Relaxed structures: amorphous Si45Al41Zr14 oxide

A learned potential made each cell by melting and quenching, and DFT then relaxed it at 0 K.

A cell of the glass, with its volume free (Al14O63Si16Zr5), relaxed in r2SCAN+rVV10:
98
Lattice="10.801 0 0 0 10.801 0 0 0 10.801" pbc="T T T"
O 4.498 6.28 0.077
O 6.277 4.608 0.202
Si 0.968 9.909 0.259
O 9.328 6.505 0.403
O 10.602 8.843 0.36
O 6.735 1.987 0.552
Zr 10.448 4.84 0.738
O 2.417 9.472 0.721
Al 6.043 0.433 0.903
O 1.151 6.236 0.942
Si 9.676 0.779 1.202
O 4.067 3.515 1.175
O 0.522 0.361 1.293
O 9.991 2.387 1.28
Al 4.924 5.15 1.423
O 6.905 7.092 1.526
O 4.531 0.742 1.6
O 1.346 3.723 1.732
O 4.634 8.649 1.718
Al 1.021 2.018 2.014
O 8.943 4.688 2.112
Si 3.16 9.063 2.107
O 6.788 10.166 2.189
Al 6.194 8.491 2.341
O 3.255 5.503 2.415
Si 1.874 6.404 2.372
Al 2.941 3.736 2.606
O 9.166 0.335 2.658
O 2.328 7.879 2.741
O 2.638 1.935 2.846
O 5.887 4.814 2.91
Si 3.828 0.812 3.03
Zr 8.995 2.95 3.187
O 3.048 10.214 3.243
O 7.305 2.002 3.303
Al 7.605 0.303 3.434
Zr 7.678 6.062 3.351
O 0.173 2.155 3.562
O 0.844 6.081 3.615
O 6.476 7.915 3.946
O 9.243 6.992 4.083
O 4.77 1.113 4.285
O 3.754 3.825 4.28
O 8.334 4.42 4.442
O 0.387 8.687 4.523
Al 5.575 4.276 4.594
Si 10.78 7.078 4.631
O 7.249 0.135 5.235
Si 0.276 1.968 5.175
O 6.233 5.764 5.289
O 9.49 2.349 5.425
Al 5.867 7.463 5.545
O 0.557 0.434 5.556
Al 5.874 1.355 5.573
O 1.479 2.991 5.633
O 6.502 3.014 5.63
Si 2.889 3.809 5.717
Si 0.167 9.666 5.808
Al 8.22 3.534 5.93
O 9.321 9.593 6.043
O 2.732 5.373 6.089
O 0.188 6.651 6.167
O 4.264 7.571 6.257
Si 7.813 9.875 6.434
O 6.648 8.743 6.532
O 4.06 3.234 6.631
Si 3.569 6.372 7.077
O 0.94 9.123 7.091
O 5.309 0.852 7.177
O 8.938 4.214 7.278
Al 0.775 7.456 7.608
Al 4.259 2.095 7.868
O 7.685 10.453 7.96
O 2.605 1.624 8.116
O 4.515 5.622 8.147
O 2.416 6.873 8.225
Zr 5.417 9.763 8.422
Si 8.549 4.381 8.799
O 7.763 5.783 8.994
O 10.565 7.342 8.983
O 7.419 3.187 9.091
O 5.638 7.999 9.107
O 3.75 10.434 9.227
Si 2.479 0.636 9.355
Al 3.436 5.885 9.529
O 4.818 2.73 9.582
O 1.111 10.611 9.61
Al 8.03 10.153 9.667
O 9.82 4.194 9.784
O 2.674 4.337 9.859
O 8.297 8.449 9.957
O 6.345 10.424 10.158
Si 6.393 3.139 10.323
Zr 6.643 6.726 10.264
Si 9.755 7.733 10.283
Si 3.413 3.102 10.533
O 9.045 0.305 10.649
O 2.558 1.719 10.657

A cell of the glass, with its volume free (Al14O63Si16Zr5), relaxed in r2SCAN+rVV10:
98
Lattice="10.8218 0 0 0 10.8218 0 0 0 10.8218" pbc="T T T"
O 6.259 1.448 0.038
Zr 5.875 7.987 0.005
O 9.773 2.869 0.225
Zr 1.139 3.261 0.373
O 3.367 3.902 0.374
O 7.93 9.039 0.547
Si 9.275 9.933 0.518
Zr 7.823 2.105 1.072
O 7.714 6.385 1.234
O 10.199 8.688 1.153
O 9.426 0.436 1.496
O 5.486 9.251 1.481
O 0.976 1.712 1.588
Al 1.146 8.813 1.691
Al 8.737 7.801 1.772
Si 3.385 4.338 1.962
O 7.513 3.74 2.122
O 4.046 5.784 2.116
O 1.43 7.096 2.194
O 1.768 4.351 2.27
O 3.085 8.889 2.349
Si 0.034 0.763 2.483
Si 4.435 9.787 2.535
O 4.085 0.524 2.562
O 7.094 1.088 2.59
O 9.767 6.569 2.649
O 4.211 3.193 2.747
Al 3.127 7.14 2.651
O 0.758 10.181 2.681
Al 0.508 5.631 2.927
Zr 8.272 5.252 3.025
O 7.837 8.468 3.122
O 10.036 4.268 3.405
Si 4.119 1.795 3.578
O 10.284 1.49 3.783
O 5.202 9.312 3.969
Si 6.978 1.245 4.169
Si 6.9 9.167 4.176
O 3.601 6.957 4.371
O 5.443 1.657 4.526
O 2.812 1.834 4.485
O 1.246 5.739 4.547
Al 10.035 2.968 4.651
O 7.929 2.44 4.757
O 7.366 10.595 4.776
O 7.287 5.454 4.929
Si 2.64 5.949 5.258
O 6.736 8.038 5.328
Al 2.383 2.873 5.747
Al 7.519 3.799 5.809
O 3.252 4.482 5.755
O 0.65 3.013 5.917
O 2.789 9.46 5.916
O 9.245 4.025 6.007
Zr 4.424 8.311 5.958
Si 6.889 6.605 6.074
O 2.653 6.825 6.634
O 6.112 3.833 6.704
O 5.413 6.577 6.723
O 5.459 9.681 6.9
O 8.164 6.715 7.092
Al 10.525 3.846 7.176
O 3.316 2.56 7.267
Si 2.099 9.736 7.332
Al 4.548 3.914 7.358
O 0.627 9.199 7.635
O 2.011 0.479 7.724
O 0.599 5.172 7.934
Al 2.23 5.877 8.021
O 7.883 9.217 7.988
Si 6.419 9.991 8.148
O 6.488 0.797 8.349
O 9.687 3.002 8.43
Si 8.327 7.705 8.393
O 3.096 8.961 8.437
Si 2.778 1.619 8.542
O 3.656 5.017 8.507
O 9.878 7.642 9.033
O 5.197 3.176 9.063
Al 0.035 9.171 9.239
O 1.674 6.945 9.3
O 4.026 0.98 9.36
Si 5.546 1.6 9.435
O 1.776 2.485 9.44
Al 10.799 6.048 9.47
O 7.349 7.097 9.515
O 5.754 9.336 9.461
O 9.159 5.288 9.66
Si 9.122 3.636 9.763
Si 2.63 8.205 9.802
O 9.817 10.359 9.901
Al 4.499 4.537 10.009
O 7.554 3.667 10.237
Al 7.432 5.515 10.459
O 5.664 5.675 10.551
O 1.442 9.065 10.572
O 3.83 7.702 10.691
O 0.558 5.096 10.807

A cell of the glass, with its volume free (Al16O66Si16Zr5), relaxed in r2SCAN+rVV10:
103
Lattice="10.8882 0 0 0 10.8882 0 0 0 10.8882" pbc="T T T"
Si 3.751 0.389 0.039
O 2.457 1.351 0.093
Al 10.142 3.848 0.139
O 5.855 2.589 0.408
O 2.345 6.018 0.468
Si 10.16 0.682 0.594
O 10.414 2.212 0.635
O 7.235 6.667 0.646
O 8.495 4.179 0.657
Zr 6.669 4.515 0.792
O 8.646 0.328 1.03
Si 1.695 4.699 1.075
O 4.738 7.845 1.16
O 4.509 0.383 1.448
O 0.087 4.937 1.45
O 0.173 10.68 1.648
Al 8.428 7.513 1.711
O 10.223 7.609 1.673
O 2.261 8.454 1.731
Al 0.562 8.894 1.722
Al 5.767 1.794 2.012
O 5.025 5.388 2.051
O 7.907 9.051 2.238
O 2.492 4.104 2.315
Si 8.056 10.62 2.446
Si 4.974 6.997 2.541
O 6.7 0.519 2.744
O 6.553 3.341 2.698
Al 10.472 6.12 2.713
O 8.725 6.277 3.001
Al 4.047 0.033 3.17
Al 3.542 5.003 3.319
O 4.571 1.851 3.444
O 3.58 6.777 3.409
O 6.264 7.218 3.438
O 2.416 0.458 3.54
O 4.142 9.189 3.492
O 1.05 6.627 3.646
Al 2.428 8.241 3.573
O 0.814 9.16 3.592
O 9.069 0.072 3.733
Zr 0.567 0.294 3.762
O 0.288 2.309 4.205
Si 6.24 3.848 4.196
Al 7.581 6.469 4.315
O 4.719 4.41 4.519
O 10.557 4.85 4.486
O 7.282 4.831 4.827
Si 0.984 5.764 5.043
O 4.697 0.09 5.136
Si 4.688 1.699 5.081
Si 10.362 3.312 5.132
O 2.389 4.91 5.091
O 6.189 2.542 5.279
O 8.884 2.53 5.282
Al 4.471 9.178 5.259
Al 9.012 0.711 5.371
O 2.813 8.505 5.471
O 8.019 7.325 5.719
O 10.659 0.239 5.882
O 3.707 2.48 6.066
Al 3.709 4.238 6.089
O 5.584 8.241 6.147
O 0.777 6.676 6.331
O 7.626 0.737 6.487
Al 7.492 2.678 6.597
O 10.833 3.661 6.664
Si 6.935 7.693 6.837
Zr 1.646 8.33 7.138
O 4.395 5.054 7.437
O 8.301 3.901 7.478
O 2.396 10.394 7.622
O 5.392 10.487 7.632
Si 6.69 0.517 7.845
O 7.692 8.798 7.768
Zr 0.431 0.599 7.852
O 6.565 6.469 7.858
O 6.306 2.124 8.034
Si 9.779 3.477 7.969
O 9.776 1.822 8.052
O 0.011 9.313 8.124
Al 3.901 10.545 8.512
O 1.559 2.022 8.612
Si 5.371 5.647 8.585
O 2.494 7.692 8.693
O 7.677 0.085 9.056
O 10.193 4.197 9.318
Si 7.705 9.36 9.276
Al 5.32 2.709 9.548
O 3.677 3.325 9.541
O 4.607 0.957 9.636
O 6.017 4.456 9.562
O 4.785 6.703 9.731
Si 10.572 9.269 9.715
Si 2.303 2.615 9.907
O 10.585 0.028 9.991
O 9.056 8.801 10.026
O 6.427 9.018 10.136
O 3.476 9.832 10.186
O 1.407 3.692 10.731
Zr 2.857 7.783 10.731
O 0.776 8.624 10.674
Al 5.923 7.554 10.792

A cell of the glass, with its volume free (Al14O63Si16Zr5), relaxed in r2SCAN+rVV10:
98
Lattice="10.7776 0 0 0 10.7776 0 0 0 10.7776" pbc="T T T"
O 8.822 1.698 0.048
O 5.016 3.052 0.106
O 2.788 1.549 0.203
O 9.834 5.487 0.289
Al 10.336 7.199 0.326
O 7.691 3.988 0.427
O 3.444 7.655 0.618
O 0.82 3.438 0.68
O 4.794 10.155 0.825
Si 6.546 6.53 0.977
O 5.314 5.483 1.062
Si 7.951 2.446 1.174
Si 1.72 2.27 1.251
Al 8.885 4.848 1.633
Al 4.471 8.6 1.639
O 6.663 1.661 1.69
O 6.107 7.889 1.734
Zr 4.676 1.594 1.784
O 0.834 1.112 1.91
O 10.206 7.533 2.041
O 7.706 6.143 2.056
O 2.905 2.942 2.165
O 8.75 3.197 2.393
O 3.535 0.382 2.776
O 9.98 5.123 3.085
O 3.71 8.583 3.16
O 8.834 0.584 3.339
Si 10.111 6.743 3.479
Al 7.183 7.435 3.461
O 4.943 2.796 3.602
Zr 0.116 0.637 3.678
Si 3.295 9.958 3.839
Al 3.184 3.127 3.886
O 7.3 9.136 3.865
Al 9.389 3.64 4.09
O 5.864 6.645 4.252
O 1.726 9.907 4.332
Si 8.439 10.14 4.304
O 10.507 2.381 4.377
O 8.705 6.896 4.358
O 9.961 9.531 4.447
O 0.553 7.067 4.485
O 2.305 1.752 4.584
O 2.226 4.379 4.596
Al 6.064 3.144 5.02
O 7.826 3.823 5.033
O 4.377 10.277 4.99
O 5.146 4.487 5.664
O 10.422 4.6 5.665
Si 5.533 6.033 5.668
Zr 0.602 8.648 5.716
Si 1.277 4.534 5.855
O 8.232 10.655 5.907
O 5.611 1.741 5.998
Si 1.869 1.404 6.066
Si 4.692 0.433 6.248
O 0.481 0.541 6.157
Zr 8.74 5.538 6.454
O 1.366 2.928 6.743
O 6.814 6.285 6.708
O 4.536 6.883 6.672
O 3.149 0.783 6.815
O 2.143 8.392 6.81
O 1.857 5.565 6.908
Al 9.673 0.366 7.082
O 9.867 7.13 7.071
Al 2.867 6.914 7.24
O 5.532 10.239 7.235
Al 7.223 10.069 7.33
O 10.189 9.485 7.482
O 7.71 8.442 7.938
O 9.832 2.051 7.952
Si 0.532 2.711 8.212
Si 9.364 8.239 8.18
O 8.281 0.254 8.31
O 8.496 5.015 8.284
Zr 5.834 7.11 8.478
O 3.878 2.323 8.693
O 1.356 1.469 8.847
O 7.094 2.883 8.895
O 0.481 4.124 8.873
O 3.471 6.954 8.903
Al 8.416 1.735 9.155
O 5.511 4.973 9.239
Al 5.496 2.278 9.29
O 3.443 10.495 9.335
Si 2.886 1.241 9.357
Al 7.368 4.6 9.535
O 5.467 8.726 9.484
O 5.891 0.651 9.707
O 9.724 8.046 9.726
Si 4.923 10.169 9.974
O 7.091 6.521 10.207
Si 2.817 6.667 10.362
Al 0.557 4.781 10.451
O 1.18 6.538 10.468
Si 4.682 4.604 10.644
O 3.128 5.041 10.564

A cell of the glass, with its volume free (Al14O63Si16Zr5), relaxed in r2SCAN+rVV10:
98
Lattice="10.8324 0 0 0 10.8324 0 0 0 10.8324" pbc="T T T"
O 10.77 5.938 0.004
O 2.754 10.571 0.11
Si 9.555 9.626 0.172
Zr 1.771 4.506 0.258
O 9.196 8.064 0.36
O 8.682 4.1 0.676
Al 5.231 5.069 0.874
Al 9.967 1.526 1.07
Si 10.267 7.059 1.118
O 0.412 3.277 1.341
O 4.968 1.143 1.384
O 6.854 5.906 1.445
O 3.217 8.251 1.384
O 9.473 10.577 1.476
O 1.971 5.794 1.629
Zr 1.613 9.737 1.62
O 0.777 0.931 1.683
O 0.547 7.996 1.735
O 2.822 2.908 1.93
O 5.587 3.761 1.91
Si 8.231 5.084 1.866
Zr 4.742 9.755 2.041
O 4.337 6.037 2.193
O 9.37 6.215 2.163
Si 1.377 2.329 2.298
Si 2.947 6.923 2.312
Al 4.526 2.537 2.374
O 9.286 1.923 2.644
O 5.708 8.136 2.788
O 3.057 10.409 2.781
O 7.925 4.46 3.321
Zr 6.088 6.39 3.402
O 0.714 9.864 3.636
O 6.642 1.978 3.674
Al 8.138 2.771 3.674
O 5.536 10.473 3.71
O 2.486 7.42 3.784
Zr 10.248 0.484 3.911
O 1.192 2.012 3.908
O 4.206 1.97 4.089
Si 5.597 1.054 4.418
Al 1.503 8.58 4.722
O 7.339 6.923 4.897
Al 2.641 2.353 5.002
O 9.013 2.215 5.13
O 5.08 5.474 5.078
O 2.559 4.022 5.285
O 9.375 10.221 5.265
O 0.086 8.054 5.589
Al 3.522 5.239 5.933
O 5.946 0.793 5.98
O 2.288 9.499 5.985
O 2.824 1.25 6.297
O 7.004 3.494 6.292
Si 7.262 7.65 6.301
O 6.223 8.883 6.338
Si 9.902 9.05 6.322
Si 8.477 2.882 6.528
Al 6.021 4.862 6.454
O 9.36 4.241 6.787
O 2.905 6.632 6.755
O 8.646 8.161 6.909
Si 2.895 10.625 6.895
Si 5.858 10.341 6.95
O 0.585 5.644 7.343
O 6.681 6.356 7.327
O 0.597 2.717 7.376
O 4.542 4.564 7.418
Si 10.785 4.2 7.504
O 4.346 10.2 7.476
O 10.475 9.852 7.609
O 8.645 1.911 7.802
Si 1.829 6.512 7.933
O 6.801 10.63 8.247
O 2.112 10.749 8.447
O 1.453 7.865 8.659
Al 0.829 9.437 8.77
Al 0.177 2.219 9.032
Si 6.884 6.376 9.034
Al 4.123 4.88 9.087
O 2.445 5.486 9.113
Al 8.158 1.043 9.216
O 10.59 3.984 9.221
O 8.291 5.715 9.261
O 6.661 7.886 9.389
O 4.282 1.354 9.622
Al 6.829 9.518 9.628
Si 2.752 0.812 9.78
O 5.657 5.544 9.768
O 1.729 2.084 9.877
O 8.437 10.173 9.94
O 9.758 1.564 10.127
O 6.863 1.652 10.239
Al 9.463 4.917 10.192
O 0.234 9.774 10.398
Si 5.487 0.976 10.69
O 3.816 4.325 10.747
O 5.7 10.145 10.807

A cell of the glass, with its volume free (Al16O66Si16Zr5), relaxed in r2SCAN+rVV10:
103
Lattice="10.947 0 0 0 10.947 0 0 0 10.947" pbc="T T T"
O 3.149 6.5 0.011
Zr 4.568 1.944 0.071
O 2.401 2.58 0.066
O 5.901 6.081 0.122
O 9.324 0.408 0.239
Si 10.782 5.677 0.193
O 3.325 10.895 0.224
O 4.868 8.663 0.289
O 0.683 4.361 0.522
O 8.622 7.737 0.678
Al 4.59 6.911 0.83
Al 7.435 0.08 0.969
O 5.505 3.465 1.107
O 0.6 10.236 1.108
Si 1.344 3.105 1.193
Si 4.195 9.896 1.167
Si 10.517 0.487 1.392
O 0.264 1.945 1.446
Al 7.228 3.168 1.596
O 10.419 6.199 1.697
O 5.451 10.574 1.912
O 7.665 1.559 2.153
Si 8.402 8.253 2.167
O 3.086 9.444 2.232
O 7.91 9.769 2.254
O 4.024 1.673 2.578
O 2.114 3.478 2.562
O 4.216 7.174 2.59
O 7.74 4.416 2.659
O 1.532 7.42 2.658
O 9.867 0.372 2.899
Si 0.022 6.996 2.972
O 9.928 8.364 3.011
O 7.663 7.117 3.074
Si 2.916 8.079 3.086
Al 5.184 0.568 3.361
Si 3.159 2.694 3.528
Si 7.51 5.607 3.687
Al 8.327 1.062 3.849
Al 10.274 9.919 3.904
O 5.946 5.648 4.211
O 0.989 9.842 4.232
O 4.141 3.638 4.306
O 6.632 0.771 4.366
O 10.841 6.29 4.366
O 6 9.189 4.564
O 2.25 1.93 4.69
O 3.21 8.369 4.654
O 4.279 0.079 4.805
Zr 5.135 7.538 4.813
O 8.64 2.355 4.977
O 8.3 5.384 5.085
O 9.259 10.664 5.191
Al 5.058 4.604 5.342
Zr 2.314 10.79 5.282
Al 5.951 10.649 5.617
Al 0.035 5.75 5.985
O 4.08 5.945 6.009
O 0.462 0.966 6.154
Zr 8.29 3.765 6.232
O 10.394 4.067 6.218
O 1.671 5.083 6.22
Zr 1.129 2.965 6.34
O 6.115 3.756 6.465
Si 10.144 0.003 6.59
O 6.042 7.405 6.586
O 8.593 8.093 6.828
O 10.823 9.493 6.896
O 6.727 9.967 7.009
Si 3.005 5.409 7.108
O 5.145 1.25 7.186
O 2.864 10.719 7.184
O 3.541 3.854 7.296
O 10.811 6.87 7.263
Si 7.075 8.411 7.259
Si 10.038 8.224 7.581
Al 5.055 2.992 7.714
O 9.429 0.576 7.915
Si 4.114 0.302 8.052
O 1.184 2.847 8.209
O 8.24 3.976 8.271
O 2.701 6.379 8.369
O 6.962 8.1 8.916
O 4.762 10.064 8.867
O 3.535 1.457 9.081
O 9.762 8.608 9.125
O 5.251 3.405 9.439
Al 9.988 0.929 9.538
Al 1.87 1.921 9.452
O 0.83 0.511 9.711
Si 8.89 3.853 9.734
O 9.893 2.623 9.839
Si 2.196 7.085 9.813
O 2.135 8.707 9.829
Al 5.869 9.225 9.815
Al 8.363 8.466 10.098
O 9.521 5.266 10.23
O 0.688 6.643 10.203
Al 6.03 4.455 10.622
O 7.319 9.817 10.581
Al 1.671 10.149 10.662
O 6.229 1.073 10.931
O 7.665 3.687 10.852
